Relaxed structures: I4/mcm Ta2Ni(110) on F-43m GaSb(110)

5 cells of Ta2Ni(110) on 4 of GaSb(110), with [1-10] along [1-10]; the film is strained by +1.2% and −0.9% in the plane and +0.2% along its normal. The learned potential PET-MAD placed the film on the substrate, for up to three pairs of terminations. DFT then relaxed up to 6 Å on each side of the interface, with the rest of the substrate held and the rest of the film rigid, and the same atoms of each slab alone.

The interface (44 Ga, 30 Ni, 44 Sb and 60 Ta atoms), relaxed in r2SCAN+rVV10:
178
Lattice="-8.6404 0 0 -4.3202 -12.2194 0 0 0 50.4" pbc="T T F"
Sb -10.806 -10.483 7.696
Sb -6.486 -10.483 7.696
Sb -6.486 -4.373 7.696
Sb -2.166 -4.373 7.696
Ga -8.648 -11.761 8.475
Ga -4.328 -11.761 8.475
Ga -8.648 -5.651 8.475
Ga -4.328 -5.651 8.475
Ga -10.796 -9.193 10.033
Ga -6.476 -9.193 10.033
Ga -6.476 -3.083 10.033
Ga -2.156 -3.083 10.033
Sb -8.637 -7.652 10.161
Sb -4.317 -7.652 10.161
Sb -8.637 -1.542 10.161
Sb -4.317 -1.542 10.161
Ga -8.637 -12.205 12.304
Ga -4.317 -12.205 12.304
Sb -10.797 -10.667 12.268
Sb -6.477 -10.667 12.268
Ga -8.637 -6.095 12.304
Ga -4.317 -6.095 12.304
Sb -6.477 -4.557 12.268
Sb -2.157 -4.557 12.268
Ga -10.801 -9.165 14.45
Ga -6.48 -9.165 14.45
Sb -8.64 -7.637 14.45
Sb -4.32 -7.637 14.45
Ga -6.48 -3.055 14.45
Ga -2.16 -3.055 14.45
Sb -8.64 -1.527 14.45
Sb -4.32 -1.527 14.45
Sb -10.8 -10.692 16.61
Sb -6.48 -10.692 16.61
Ga -8.64 -6.11 16.61
Ga -4.32 -6.11 16.61
Sb -6.48 -4.582 16.61
Sb -2.16 -4.582 16.61
Ga -4.32 0 16.61
Ga 0 0 16.61
Ga -10.801 -9.165 18.77
Ga -6.48 -9.165 18.77
Sb -8.64 -7.637 18.77
Sb -4.32 -7.637 18.77
Ga -6.48 -3.055 18.77
Ga -2.16 -3.055 18.77
Sb -8.64 -1.527 18.77
Sb -4.32 -1.527 18.77
Sb -10.8 -10.692 20.93
Sb -6.48 -10.692 20.93
Ga -8.64 -6.11 20.93
Ga -4.32 -6.11 20.93
Sb -6.48 -4.582 20.93
Sb -2.16 -4.582 20.93
Ga -4.32 0 20.93
Ga 0 0 20.93
Ga -10.801 -9.165 23.09
Ga -6.48 -9.165 23.09
Sb -8.64 -7.637 23.09
Sb -4.32 -7.637 23.09
Ga -6.48 -3.055 23.09
Ga -2.16 -3.055 23.09
Sb -8.64 -1.527 23.09
Sb -4.32 -1.527 23.09
Ga -4.261 -11.989 25.059
Sb -6.524 -10.67 25.191
Sb -6.412 -4.789 25.184
Sb -2.212 -4.716 25.153
Sb -10.727 -10.589 25.283
Ga -4.348 -0.027 25.319
Ga -4.292 -6.342 25.439
Ga -8.655 -6.242 25.474
Sb -8.506 -1.79 26.668
Ga -2.35 -2.726 26.822
Ga -6.48 -9.012 27.224
Ga -6.232 -3.182 27.22
Ga -10.817 -9.269 27.607
Sb -4.379 -1.274 27.716
Sb -8.669 -7.659 27.94
Sb -4.301 -7.643 27.915
Sb -6.427 -11.089 29.039
Ga -7.852 -1.147 29.018
Sb -1.905 -3.949 29.104
Sb -10.832 -10.973 29.902
Sb -6.507 -3.814 29.85
Ni -4.306 -0.093 30.373
Ni -4.355 -7.394 30.538
Ga -10.825 -6.276 30.519
Ni -8.623 -9.844 30.631
Ga -6.503 -8.554 30.55
Ni -8.652 -7.399 30.554
Ni -4.3 -4.948 30.65
Ga -2.23 -1.336 30.608
Ni -4.535 -12.208 30.708
Ni -4.397 -9.84 30.723
Ni -8.683 -4.958 30.683
Ni -8.774 -2.55 30.685
Ni -4.362 -2.534 30.656
Ta -6.551 -1.305 31.501
Ta -10.831 -8.654 31.595
Ta -6.49 -6.106 31.585
Ta -6.6 -11.023 31.768
Ta -2.241 -3.783 31.776
Ta -9.448 -11.099 32.818
Ta -12.226 -11.056 32.896
Ta -7.939 -8.609 32.947
Ta -3.607 -6.193 32.945
Ta -7.906 -3.75 32.91
Ta -5.139 -3.732 32.89
Ta -3.635 -1.283 32.929
Ta -5.12 -8.605 32.953
Ta -9.432 -6.188 32.952
Ta -0.8 -1.289 32.99
Ta -6.518 -1.288 34.247
Ta -10.845 -8.616 34.309
Ta -6.523 -6.197 34.312
Ta -6.535 -11.065 34.399
Ta -2.212 -3.735 34.398
Ni -8.713 -9.849 35.089
Ni -4.354 -9.844 35.107
Ni -8.689 -7.405 35.125
Ni -4.366 -7.403 35.123
Ni -8.674 -4.965 35.111
Ni -4.385 -4.963 35.103
Ni -8.668 -2.515 35.111
Ni -4.386 -2.512 35.103
Ni -4.389 -0.072 35.104
Ni -0.03 -0.068 35.108
Ta -10.852 -11.069 35.9
Ta -6.532 -8.626 35.9
Ta -2.212 -6.182 35.9
Ta -6.532 -3.738 35.9
Ta -2.212 -1.294 35.9
Ta -7.912 -11.072 37.29
Ta -5.155 -11.069 37.29
Ta -9.475 -8.625 37.29
Ta -3.592 -8.628 37.29
Ta -7.912 -6.184 37.29
Ta -5.155 -6.181 37.29
Ta -9.475 -3.738 37.29
Ta -3.592 -3.74 37.29
Ta -7.912 -1.296 37.29
Ta -5.155 -1.294 37.29
Ta -10.851 -11.069 38.637
Ta -6.531 -8.625 38.637
Ta -2.211 -6.181 38.637
Ta -6.531 -3.737 38.637
Ta -2.211 -1.293 38.637
Ni -8.693 -9.847 39.474
Ni -4.374 -9.848 39.474
Ni -8.694 -7.404 39.474
Ni -4.373 -7.403 39.474
Ni -8.693 -4.959 39.474
Ni -4.374 -4.96 39.474
Ni -8.694 -2.516 39.474
Ni -4.373 -2.515 39.474
Ni -4.374 -0.072 39.474
Ni -0.053 -0.071 39.474
Ta -6.535 -11.069 40.218
Ta -10.855 -8.625 40.218
Ta -6.535 -6.181 40.218
Ta -2.214 -3.737 40.218
Ta -6.535 -1.294 40.218
Ta -12.253 -11.07 41.634
Ta -9.457 -11.07 41.632
Ta -7.933 -8.626 41.634
Ta -5.137 -8.626 41.632
Ta -9.457 -6.182 41.632
Ta -3.613 -6.182 41.634
Ta -7.933 -3.738 41.634
Ta -5.137 -3.738 41.632
Ta -3.612 -1.294 41.634
Ta -0.816 -1.294 41.632
Ta -6.536 -11.07 42.761
Ta -10.857 -8.627 42.761
Ta -6.536 -6.183 42.761
Ta -2.216 -3.739 42.761
Ta -6.536 -1.295 42.761

The strained slab of I4/mcm Ta2Ni(110) alone (30 Ni and 60 Ta atoms), relaxed in r2SCAN+rVV10:
90
Lattice="-8.6404 0 0 -4.3202 -12.2194 0 0 0 25.6" pbc="T T F"
Ni -8.676 -9.857 6.834
Ni -4.359 -9.857 6.835
Ni -8.679 -7.413 6.835
Ni -4.357 -7.413 6.833
Ni -8.677 -4.969 6.833
Ni -4.359 -4.969 6.835
Ni -8.68 -2.525 6.835
Ni -4.357 -2.525 6.833
Ni -4.36 -0.081 6.835
Ni -0.036 -0.081 6.833
Ta -6.517 -11.085 7.623
Ta -10.838 -8.639 7.623
Ta -6.518 -6.195 7.623
Ta -2.198 -3.751 7.623
Ta -6.518 -1.307 7.623
Ta -12.214 -11.08 8.928
Ta -9.461 -11.082 8.928
Ta -7.894 -8.636 8.928
Ta -5.141 -8.638 8.928
Ta -9.461 -6.194 8.928
Ta -3.574 -6.192 8.928
Ta -5.141 -3.75 8.928
Ta -7.894 -3.748 8.928
Ta -3.574 -1.304 8.928
Ta -0.821 -1.306 8.928
Ta -6.517 -11.081 10.301
Ta -10.837 -8.637 10.301
Ta -6.517 -6.193 10.301
Ta -2.197 -3.749 10.301
Ta -6.517 -1.306 10.301
Ni -8.677 -9.859 11.088
Ni -4.357 -9.859 11.088
Ni -8.678 -7.415 11.088
Ni -4.357 -7.415 11.088
Ni -8.677 -4.971 11.088
Ni -4.357 -4.971 11.088
Ni -8.678 -2.528 11.088
Ni -4.357 -2.527 11.088
Ni -4.357 -0.084 11.088
Ni -0.037 -0.084 11.088
Ta -10.837 -11.081 11.882
Ta -6.517 -8.637 11.882
Ta -2.197 -6.193 11.882
Ta -6.517 -3.749 11.882
Ta -2.197 -1.305 11.882
Ta -7.897 -11.083 13.272
Ta -5.14 -11.081 13.271
Ta -9.46 -8.637 13.271
Ta -3.577 -8.639 13.272
Ta -7.897 -6.195 13.272
Ta -5.14 -6.193 13.271
Ta -3.577 -3.751 13.272
Ta -9.46 -3.749 13.271
Ta -7.897 -1.307 13.272
Ta -5.14 -1.305 13.271
Ta -10.836 -11.08 14.618
Ta -6.516 -8.636 14.618
Ta -2.196 -6.192 14.618
Ta -6.516 -3.748 14.618
Ta -2.196 -1.304 14.618
Ni -8.678 -9.858 15.455
Ni -4.359 -9.859 15.456
Ni -8.679 -7.415 15.456
Ni -4.358 -7.415 15.455
Ni -8.678 -4.971 15.455
Ni -4.359 -4.971 15.456
Ni -8.679 -2.527 15.456
Ni -4.358 -2.527 15.455
Ni -4.359 -0.084 15.456
Ni -0.038 -0.083 15.455
Ta -6.52 -11.081 16.2
Ta -10.84 -8.637 16.2
Ta -6.52 -6.193 16.2
Ta -2.2 -3.749 16.2
Ta -6.52 -1.305 16.2
Ta -12.238 -11.081 17.616
Ta -9.442 -11.081 17.613
Ta -7.918 -8.637 17.616
Ta -5.122 -8.637 17.613
Ta -9.442 -6.193 17.613
Ta -3.598 -6.194 17.616
Ta -7.918 -3.75 17.616
Ta -5.122 -3.749 17.613
Ta -3.598 -1.306 17.616
Ta -0.802 -1.305 17.613
Ta -6.522 -11.082 18.743
Ta -10.842 -8.638 18.743
Ta -6.522 -6.194 18.743
Ta -2.201 -3.75 18.743
Ta -6.522 -1.306 18.743

The interface (44 Ga, 30 Ni, 44 Sb and 60 Ta atoms), relaxed in r2SCAN+rVV10:
178
Lattice="-8.6404 0 0 -4.3202 -12.2194 0 0 0 50.4" pbc="T T F"
Sb -10.806 -10.483 7.67
Sb -6.486 -10.483 7.67
Sb -6.486 -4.373 7.67
Sb -2.166 -4.373 7.67
Ga -8.648 -11.761 8.45
Ga -4.328 -11.761 8.45
Ga -8.648 -5.651 8.45
Ga -4.328 -5.651 8.45
Ga -10.796 -9.193 10.008
Ga -6.476 -9.193 10.008
Ga -6.476 -3.083 10.008
Ga -2.156 -3.083 10.008
Sb -8.637 -7.652 10.136
Sb -4.317 -7.652 10.136
Sb -8.637 -1.542 10.136
Sb -4.317 -1.542 10.136
Sb -10.797 -10.667 12.243
Sb -6.477 -10.667 12.243
Sb -6.477 -4.557 12.243
Sb -2.157 -4.557 12.243
Ga -8.637 -12.205 12.279
Ga -4.317 -12.205 12.279
Ga -8.637 -6.095 12.279
Ga -4.317 -6.095 12.279
Ga -10.801 -9.165 14.425
Ga -6.48 -9.165 14.425
Sb -8.64 -7.637 14.425
Sb -4.32 -7.637 14.425
Ga -6.48 -3.055 14.425
Ga -2.16 -3.055 14.425
Sb -8.64 -1.527 14.425
Sb -4.32 -1.527 14.425
Sb -10.8 -10.692 16.585
Sb -6.48 -10.692 16.585
Ga -8.64 -6.11 16.585
Ga -4.32 -6.11 16.585
Sb -6.48 -4.582 16.585
Sb -2.16 -4.582 16.585
Ga -4.32 0 16.585
Ga 0 0 16.585
Ga -10.801 -9.165 18.745
Ga -6.48 -9.165 18.745
Sb -8.64 -7.637 18.745
Sb -4.32 -7.637 18.745
Ga -6.48 -3.055 18.745
Ga -2.16 -3.055 18.745
Sb -8.64 -1.527 18.745
Sb -4.32 -1.527 18.745
Sb -10.8 -10.692 20.905
Sb -6.48 -10.692 20.905
Ga -8.64 -6.11 20.905
Ga -4.32 -6.11 20.905
Sb -6.48 -4.582 20.905
Sb -2.16 -4.582 20.905
Ga -4.32 0 20.905
Ga 0 0 20.905
Ga -10.801 -9.165 23.065
Ga -6.48 -9.165 23.065
Sb -8.64 -7.637 23.065
Sb -4.32 -7.637 23.065
Ga -6.48 -3.055 23.065
Ga -2.16 -3.055 23.065
Sb -8.64 -1.527 23.065
Sb -4.32 -1.527 23.065
Sb -10.802 -10.801 25.11
Ga -8.607 -6.002 25.118
Sb -2.167 -4.595 25.117
Ga -4.327 -6.123 25.236
Sb -6.509 -10.675 25.317
Sb -6.435 -4.531 25.291
Ga -4.296 -0.044 25.283
Ga -0.032 -0.025 25.26
Ga -10.818 -9.193 27.12
Ga -2.146 -2.871 27.064
Sb -8.813 -7.494 27.226
Ga -6.649 -8.974 27.387
Sb -4.348 -7.691 27.357
Ga -6.456 -3.074 27.546
Sb -8.573 -1.468 27.492
Sb -4.292 -1.446 27.623
Sb -2.676 -4.519 29.046
Sb -10.583 -10.601 29.383
Ga -9.729 -6.649 29.557
Ga -12.529 -12.21 29.792
Ga -3.665 -6.97 29.845
Sb -6.946 -4.327 30.047
Sb -6.819 -9.417 30.077
Ga -3.139 -1.489 30.193
Ta -4.141 -4.303 31.444
Ta -8.578 -11.505 31.518
Ta -4.112 -9.333 31.456
Ta -9.998 -8.945 31.532
Ta -9.966 -4.395 31.514
Ta -8.55 -1.987 31.546
Ta -5.752 -1.85 31.492
Ta -5.833 -11.702 31.614
Ta -5.645 -6.805 31.604
Ta -8.31 -6.721 31.711
Ta -11.438 -11.67 32.609
Ta -2.768 -6.716 32.664
Ta -2.806 -1.882 32.779
Ta -7.114 -9.197 32.883
Ta -7.077 -4.302 32.877
Ni -9.285 -10.401 33.642
Ni -4.92 -10.435 33.638
Ni -4.909 -8.004 33.634
Ni -4.91 -5.523 33.633
Ni -4.94 -3.077 33.614
Ni -0.614 -0.658 33.632
Ni -4.964 -0.628 33.596
Ni -9.265 -7.95 33.726
Ni -9.258 -5.527 33.707
Ni -9.259 -3.099 33.666
Ta -11.413 -9.21 34.346
Ta -7.112 -11.647 34.411
Ta -2.777 -4.314 34.393
Ta -7.098 -1.836 34.393
Ta -7.061 -6.749 34.455
Ta -10.043 -11.648 35.808
Ta -4.157 -11.648 35.812
Ta -8.472 -9.202 35.841
Ta -5.713 -9.209 35.823
Ta -4.152 -6.757 35.819
Ta -8.457 -4.294 35.842
Ta -5.704 -4.299 35.824
Ta -4.162 -1.863 35.804
Ta -1.409 -1.864 35.819
Ta -10.052 -6.742 35.852
Ta -7.095 -11.642 37.2
Ta -11.415 -9.198 37.2
Ta -7.095 -6.754 37.2
Ta -2.774 -4.31 37.2
Ta -7.095 -1.866 37.2
Ni -9.257 -10.418 37.997
Ni -4.936 -10.418 37.996
Ni -9.256 -7.974 37.996
Ni -4.937 -7.974 37.997
Ni -9.257 -5.53 37.997
Ni -4.936 -5.53 37.996
Ni -9.256 -3.087 37.996
Ni -4.937 -3.086 37.997
Ni -4.936 -0.643 37.996
Ni -0.617 -0.642 37.997
Ta -11.415 -11.64 38.766
Ta -7.095 -9.196 38.766
Ta -2.774 -6.752 38.766
Ta -7.095 -4.308 38.766
Ta -2.774 -1.864 38.766
Ta -8.478 -11.642 40.146
Ta -5.719 -11.642 40.143
Ta -10.039 -9.198 40.143
Ta -4.157 -9.198 40.146
Ta -8.478 -6.754 40.146
Ta -5.719 -6.754 40.143
Ta -10.039 -4.31 40.143
Ta -4.157 -4.31 40.146
Ta -8.478 -1.866 40.146
Ta -5.719 -1.866 40.143
Ta -11.418 -11.64 41.477
Ta -7.098 -9.196 41.477
Ta -2.778 -6.753 41.477
Ta -7.098 -4.309 41.477
Ta -2.778 -1.865 41.477
Ni -9.256 -10.419 42.359
Ni -4.937 -10.419 42.358
Ni -9.257 -7.975 42.358
Ni -4.936 -7.975 42.359
Ni -9.256 -5.531 42.359
Ni -4.937 -5.531 42.358
Ni -9.257 -3.087 42.358
Ni -4.936 -3.087 42.359
Ni -4.937 -0.644 42.358
Ni -0.616 -0.644 42.359
Ta -7.095 -11.64 42.803
Ta -11.415 -9.196 42.803
Ta -7.095 -6.752 42.803
Ta -2.775 -4.308 42.803
Ta -7.095 -1.865 42.803

The strained slab of I4/mcm Ta2Ni(110) alone (30 Ni and 60 Ta atoms), relaxed in r2SCAN+rVV10:
90
Lattice="-8.6404 0 0 -4.3202 -12.2194 0 0 0 25.6" pbc="T T F"
Ta -8.446 -11.614 7.161
Ta -5.763 -11.625 7.161
Ta -10.083 -9.18 7.161
Ta -4.126 -9.169 7.161
Ta -8.446 -6.726 7.161
Ta -5.762 -6.737 7.161
Ta -10.084 -4.293 7.161
Ta -4.127 -4.282 7.161
Ta -8.446 -1.838 7.16
Ta -5.763 -1.849 7.161
Ta -11.424 -11.619 8.191
Ta -7.104 -9.175 8.191
Ta -2.784 -6.731 8.191
Ta -7.104 -4.287 8.191
Ta -2.784 -1.843 8.191
Ni -9.264 -10.397 9.225
Ni -4.944 -10.397 9.223
Ni -9.264 -7.953 9.223
Ni -4.944 -7.953 9.225
Ni -9.264 -5.509 9.225
Ni -4.944 -5.509 9.223
Ni -9.264 -3.066 9.223
Ni -4.944 -3.065 9.225
Ni -4.944 -0.621 9.223
Ni -0.624 -0.621 9.225
Ta -7.104 -11.619 9.962
Ta -11.425 -9.175 9.962
Ta -7.104 -6.731 9.962
Ta -2.784 -4.287 9.962
Ta -7.104 -1.843 9.962
Ta -10.048 -11.619 11.383
Ta -4.161 -11.619 11.384
Ta -8.481 -9.175 11.384
Ta -5.728 -9.175 11.383
Ta -10.048 -6.731 11.383
Ta -4.161 -6.731 11.384
Ta -8.481 -4.287 11.384
Ta -5.728 -4.287 11.383
Ta -4.161 -1.843 11.384
Ta -1.408 -1.843 11.383
Ta -7.104 -11.62 12.771
Ta -11.424 -9.176 12.771
Ta -7.103 -6.732 12.771
Ta -2.783 -4.288 12.771
Ta -7.104 -1.845 12.771
Ni -9.266 -10.396 13.569
Ni -4.945 -10.396 13.567
Ni -9.265 -7.952 13.567
Ni -4.946 -7.952 13.569
Ni -9.266 -5.508 13.569
Ni -4.945 -5.508 13.567
Ni -9.265 -3.064 13.567
Ni -4.946 -3.064 13.569
Ni -4.945 -0.621 13.567
Ni -0.626 -0.621 13.569
Ta -11.424 -11.618 14.337
Ta -7.104 -9.174 14.337
Ta -2.783 -6.73 14.337
Ta -7.104 -4.286 14.337
Ta -2.783 -1.842 14.337
Ta -8.487 -11.62 15.717
Ta -5.728 -11.62 15.715
Ta -10.048 -9.176 15.715
Ta -4.166 -9.176 15.717
Ta -8.487 -6.732 15.717
Ta -5.728 -6.732 15.715
Ta -10.048 -4.288 15.715
Ta -4.166 -4.288 15.717
Ta -8.487 -1.844 15.717
Ta -5.728 -1.845 15.715
Ta -11.428 -11.618 17.049
Ta -7.107 -9.174 17.049
Ta -2.787 -6.731 17.049
Ta -7.107 -4.287 17.049
Ta -2.787 -1.843 17.049
Ni -9.265 -10.397 17.93
Ni -4.946 -10.397 17.929
Ni -9.266 -7.953 17.929
Ni -4.945 -7.953 17.93
Ni -9.265 -5.509 17.93
Ni -4.946 -5.509 17.929
Ni -9.266 -3.066 17.929
Ni -4.945 -3.066 17.93
Ni -4.946 -0.622 17.929
Ni -0.625 -0.622 17.93
Ta -7.104 -11.618 18.374
Ta -11.424 -9.174 18.374
Ta -7.104 -6.73 18.374
Ta -2.784 -4.286 18.374
Ta -7.104 -1.842 18.374

The interface (44 Ga, 30 Ni, 44 Sb and 60 Ta atoms), relaxed in r2SCAN+rVV10:
178
Lattice="-8.6404 0 0 -4.3202 -12.2194 0 0 0 48" pbc="T T F"
Sb -10.806 -10.483 6.802
Sb -6.486 -10.483 6.802
Sb -6.486 -4.373 6.802
Sb -2.166 -4.373 6.802
Ga -8.648 -11.761 7.582
Ga -4.328 -11.761 7.582
Ga -8.648 -5.651 7.582
Ga -4.328 -5.651 7.582
Ga -10.796 -9.193 9.139
Ga -6.476 -9.193 9.139
Ga -6.476 -3.083 9.139
Ga -2.156 -3.083 9.139
Sb -8.637 -7.652 9.267
Sb -4.317 -7.652 9.267
Sb -8.637 -1.542 9.267
Sb -4.317 -1.542 9.267
Ga -8.637 -12.205 11.41
Ga -4.317 -12.205 11.41
Sb -10.797 -10.667 11.374
Sb -6.477 -10.667 11.374
Ga -8.637 -6.095 11.41
Ga -4.317 -6.095 11.41
Sb -6.477 -4.557 11.374
Sb -2.157 -4.557 11.374
Ga -10.801 -9.165 13.556
Ga -6.48 -9.165 13.556
Sb -8.64 -7.637 13.556
Sb -4.32 -7.637 13.556
Ga -6.48 -3.055 13.556
Ga -2.16 -3.055 13.556
Sb -8.64 -1.527 13.556
Sb -4.32 -1.527 13.556
Sb -10.8 -10.692 15.716
Sb -6.48 -10.692 15.716
Ga -8.64 -6.11 15.716
Ga -4.32 -6.11 15.716
Sb -6.48 -4.582 15.716
Sb -2.16 -4.582 15.716
Ga -4.32 0 15.716
Ga 0 0 15.716
Ga -10.801 -9.165 17.876
Ga -6.48 -9.165 17.876
Sb -8.64 -7.637 17.876
Sb -4.32 -7.637 17.876
Ga -6.48 -3.055 17.876
Ga -2.16 -3.055 17.876
Sb -8.64 -1.527 17.876
Sb -4.32 -1.527 17.876
Sb -10.8 -10.692 20.036
Sb -6.48 -10.692 20.036
Ga -8.64 -6.11 20.036
Ga -4.32 -6.11 20.036
Sb -6.48 -4.582 20.036
Sb -2.16 -4.582 20.036
Ga -4.32 0 20.036
Ga 0 0 20.036
Ga -10.801 -9.165 22.196
Ga -6.48 -9.165 22.196
Sb -8.64 -7.637 22.196
Sb -4.32 -7.637 22.196
Ga -6.48 -3.055 22.196
Ga -2.16 -3.055 22.196
Sb -8.64 -1.527 22.196
Sb -4.32 -1.527 22.196
Ga -8.61 -12.148 24.252
Sb -6.415 -10.728 24.327
Ga -8.717 -6.06 24.326
Ga -4.276 -5.981 24.265
Sb -10.806 -10.74 24.404
Sb -6.509 -4.579 24.368
Ga -8.591 -0.076 24.366
Sb -2.16 -4.432 24.486
Ga -6.484 -8.897 26.212
Sb -4.157 -7.735 26.179
Sb -8.876 -7.816 26.28
Ga -6.347 -2.932 26.44
Sb -4.104 -1.512 26.374
Sb -8.633 -1.533 26.608
Ga -10.916 -9.587 26.827
Ga -1.752 -3.708 27.107
Sb -5.04 -4.73 28.337
Sb -8.111 -4.801 28.438
Sb -9.625 -12.073 28.452
Ga -12.35 -12.158 28.639
Sb -6.204 -9.729 28.734
Ga -9.698 -7.23 28.696
Ga -3.575 -7.167 28.654
Ga -3.004 -2.281 28.877
Ta -10.993 -9.71 29.676
Ta -2.332 -4.767 29.698
Ta -6.7 -2.362 29.833
Ta -6.686 -7.146 29.907
Ta -6.672 -12.125 30.07
Ni -4.521 -8.46 30.422
Ni -8.837 -10.883 30.541
Ni -4.496 -10.869 30.471
Ni -8.799 -8.485 30.487
Ni -4.524 -6.003 30.546
Ni -8.829 -3.54 30.522
Ni -4.501 -3.54 30.496
Ni -8.858 -1.136 30.545
Ni -4.513 -1.138 30.523
Ni -8.829 -5.996 30.575
Ta -11 -12.136 31.348
Ta -11.001 -7.277 31.293
Ta -6.652 -4.728 31.395
Ta -6.684 -9.63 31.497
Ta -2.316 -2.406 31.466
Ta -5.279 -12.11 32.738
Ta -9.601 -9.671 32.707
Ta -3.733 -9.657 32.692
Ta -8.051 -7.234 32.723
Ta -5.284 -7.246 32.709
Ta -9.607 -4.78 32.73
Ta -3.738 -4.775 32.719
Ta -8.04 -2.348 32.739
Ta -5.287 -2.345 32.725
Ta -8.052 -12.127 32.751
Ta -10.99 -12.122 34.102
Ta -10.991 -7.241 34.085
Ta -6.663 -4.79 34.128
Ta -6.665 -9.668 34.179
Ta -2.352 -2.345 34.17
Ni -8.828 -10.898 34.924
Ni -4.508 -10.898 34.925
Ni -8.829 -8.454 34.925
Ni -4.508 -8.454 34.924
Ni -8.828 -6.011 34.924
Ni -4.508 -6.011 34.925
Ni -8.829 -3.567 34.925
Ni -4.507 -3.567 34.924
Ni -8.828 -1.123 34.924
Ni -4.508 -1.123 34.925
Ta -6.666 -12.121 35.72
Ta -10.986 -9.677 35.72
Ta -6.666 -7.234 35.72
Ta -2.346 -4.79 35.72
Ta -6.666 -2.346 35.72
Ta -12.359 -12.122 37.067
Ta -9.619 -12.121 37.068
Ta -8.039 -9.678 37.067
Ta -5.299 -9.677 37.068
Ta -9.619 -7.233 37.068
Ta -3.718 -7.234 37.067
Ta -8.039 -4.79 37.067
Ta -5.299 -4.789 37.068
Ta -3.718 -2.346 37.067
Ta -0.978 -2.345 37.068
Ta -6.667 -12.121 38.503
Ta -10.987 -9.677 38.503
Ta -6.667 -7.234 38.503
Ta -2.347 -4.79 38.503
Ta -6.667 -2.346 38.503
Ni -8.827 -10.899 39.22
Ni -4.506 -10.899 39.22
Ni -8.827 -8.455 39.22
Ni -4.506 -8.455 39.22
Ni -8.827 -6.011 39.22
Ni -4.506 -6.011 39.22
Ni -8.827 -3.567 39.22
Ni -4.506 -3.567 39.22
Ni -8.827 -1.124 39.22
Ni -4.506 -1.123 39.22
Ta -10.985 -12.121 40.253
Ta -6.665 -9.677 40.253
Ta -10.985 -7.233 40.253
Ta -6.665 -4.789 40.253
Ta -2.345 -2.345 40.253
Ta -7.989 -12.12 41.26
Ta -5.343 -12.121 41.26
Ta -9.663 -9.677 41.26
Ta -3.669 -9.676 41.26
Ta -7.989 -7.232 41.26
Ta -5.343 -7.234 41.26
Ta -9.663 -4.79 41.26
Ta -3.669 -4.788 41.26
Ta -7.989 -2.344 41.26
Ta -5.343 -2.346 41.26

The strained slab of I4/mcm Ta2Ni(110) alone (30 Ni and 60 Ta atoms), relaxed in r2SCAN+rVV10:
90
Lattice="-8.6404 0 0 -4.3202 -12.2194 0 0 0 25.6" pbc="T T F"
Ta -6.656 -12.132 7.15
Ta -10.976 -9.688 7.15
Ta -6.656 -7.244 7.15
Ta -2.336 -4.8 7.15
Ta -6.656 -2.356 7.15
Ni -8.816 -10.91 7.624
Ni -4.496 -10.91 7.632
Ni -8.816 -8.466 7.632
Ni -4.496 -8.466 7.624
Ni -8.816 -6.022 7.624
Ni -4.496 -6.022 7.632
Ni -8.816 -3.578 7.632
Ni -4.496 -3.578 7.624
Ni -8.816 -1.135 7.624
Ni -4.496 -1.135 7.632
Ta -10.977 -12.132 8.513
Ta -6.656 -9.688 8.513
Ta -10.977 -7.244 8.513
Ta -6.656 -4.8 8.513
Ta -2.336 -2.357 8.513
Ta -8.032 -12.131 9.841
Ta -5.28 -12.133 9.841
Ta -9.601 -9.689 9.841
Ta -3.712 -9.688 9.841
Ta -8.032 -7.244 9.841
Ta -5.28 -7.245 9.841
Ta -9.601 -4.801 9.841
Ta -3.712 -4.8 9.841
Ta -8.032 -2.356 9.841
Ta -5.281 -2.357 9.841
Ta -10.976 -12.132 11.254
Ta -6.656 -9.688 11.254
Ta -10.976 -7.244 11.254
Ta -6.656 -4.8 11.254
Ta -2.336 -2.357 11.254
Ni -8.816 -10.91 12.037
Ni -4.496 -10.91 12.039
Ni -8.817 -8.466 12.039
Ni -4.496 -8.466 12.037
Ni -8.816 -6.022 12.037
Ni -4.496 -6.022 12.039
Ni -8.817 -3.578 12.039
Ni -4.496 -3.578 12.037
Ni -8.816 -1.134 12.037
Ni -4.496 -1.134 12.039
Ta -6.654 -12.133 12.834
Ta -10.974 -9.689 12.834
Ta -6.654 -7.245 12.834
Ta -2.334 -4.801 12.834
Ta -6.654 -2.357 12.834
Ta -12.347 -12.133 14.181
Ta -9.607 -12.133 14.181
Ta -8.027 -9.689 14.181
Ta -5.287 -9.689 14.181
Ta -9.607 -7.245 14.181
Ta -3.707 -7.245 14.181
Ta -8.027 -4.802 14.181
Ta -5.287 -4.801 14.181
Ta -3.707 -2.358 14.181
Ta -0.966 -2.357 14.181
Ta -6.655 -12.133 15.616
Ta -10.975 -9.689 15.616
Ta -6.655 -7.245 15.616
Ta -2.335 -4.801 15.616
Ta -6.655 -2.357 15.616
Ni -8.815 -10.911 16.333
Ni -4.495 -10.91 16.333
Ni -8.815 -8.466 16.333
Ni -4.495 -8.467 16.333
Ni -8.815 -6.023 16.333
Ni -4.495 -6.023 16.333
Ni -8.815 -3.579 16.333
Ni -4.495 -3.579 16.333
Ni -8.815 -1.135 16.333
Ni -4.495 -1.135 16.333
Ta -10.973 -12.132 17.366
Ta -6.653 -9.688 17.366
Ta -10.973 -7.245 17.366
Ta -6.653 -4.801 17.366
Ta -2.333 -2.357 17.366
Ta -7.977 -12.131 18.374
Ta -5.331 -12.133 18.373
Ta -9.651 -9.689 18.373
Ta -3.657 -9.687 18.374
Ta -7.977 -7.243 18.374
Ta -5.331 -7.245 18.373
Ta -9.651 -4.801 18.373
Ta -3.657 -4.8 18.374
Ta -7.977 -2.356 18.374
Ta -5.331 -2.357 18.373
